Relaxed crystal structures

Ce3Ni4Si4 (Immm), relaxed in r2SCAN:
{"group": "Immm", "cell": {"a": 4.046, "b": 4.046, "c": 23.215}, "sites": [["Ce", "2a", 0, 0, 0], ["Ce", "4j", 0.5, 0, 0.1503], ["Ni", "4i", 0, 0, 0.2489], ["Ni", "4j", 0.5, 0, 0.4011], ["Si", "4i", 0, 0, 0.4479], ["Si", "4j", 0.5, 0, 0.3007]]}

La3Fe4Si4 (I4/mmm), relaxed in r2SCAN:
{"group": "I4/mmm", "cell": {"a": 4.135, "c": 24.596}, "sites": [["La", "2a", 0, 0, 0], ["La", "4e", 0, 0, 0.3041], ["Fe", "8g", 0, 0.5, 0.1028], ["Si", "4e", 0, 0, 0.1536], ["Si", "4e", 0, 0, 0.4457]]}

La3Ni4Si4 (I4/mmm), relaxed in r2SCAN:
{"group": "I4/mmm", "cell": {"a": 4.097, "c": 24.144}, "sites": [["La", "2a", 0, 0, 0], ["La", "4e", 0, 0, 0.3059], ["Ni", "8g", 0, 0.5, 0.1008], ["Si", "4e", 0, 0, 0.147], ["Si", "4e", 0, 0, 0.4463]]}

La3Ni4Si4 (I4mm), relaxed in r2SCAN:
{"group": "I4mm", "cell": {"a": 4.069, "c": 24.38}, "sites": [["La", "2a", 0, 0, 0], ["La", "2a", 0, 0, 0.6913], ["La", "2a", 0, 0, 0.3042], ["Ni", "4b", 0, 0.5, 0.099], ["Ni", "2a", 0, 0, 0.4467], ["Ni", "2a", 0, 0, 0.852], ["Si", "4b", 0, 0.5, 0.8995], ["Si", "2a", 0, 0, 0.1454], ["Si", "2a", 0, 0, 0.5485]]}

Ce3Ni4Si4 (I4/mmm), relaxed in r2SCAN:
{"group": "I4/mmm", "cell": {"a": 4.044, "c": 23.029}, "sites": [["Ce", "2a", 0, 0, 0], ["Ce", "4e", 0, 0, 0.3007], ["Ni", "8g", 0, 0.5, 0.1024], ["Si", "4e", 0, 0, 0.1531], ["Si", "4e", 0, 0, 0.4473]]}

Y3Ni4Si4 (I4/mmm), relaxed in r2SCAN:
{"group": "I4/mmm", "cell": {"a": 3.972, "c": 22.85}, "sites": [["Y", "2a", 0, 0, 0], ["Y", "4e", 0, 0, 0.3012], ["Ni", "8g", 0, 0.5, 0.1033], ["Si", "4e", 0, 0, 0.157], ["Si", "4e", 0, 0, 0.4469]]}

Y4Ni3Si4 (P-6m2), relaxed in r2SCAN:
{"group": "P-6m2", "cell": {"a": 7.78, "c": 4.002}, "sites": [["Y", "1c", "1/3", "2/3", 0], ["Y", "3j", 0.8353, 0.1647, 0], ["Ni", "3k", 0.1569, 0.8431, 0.5], ["Si", "3k", 0.4947, 0.5053, 0.5], ["Si", "1f", "2/3", "1/3", 0.5]]}
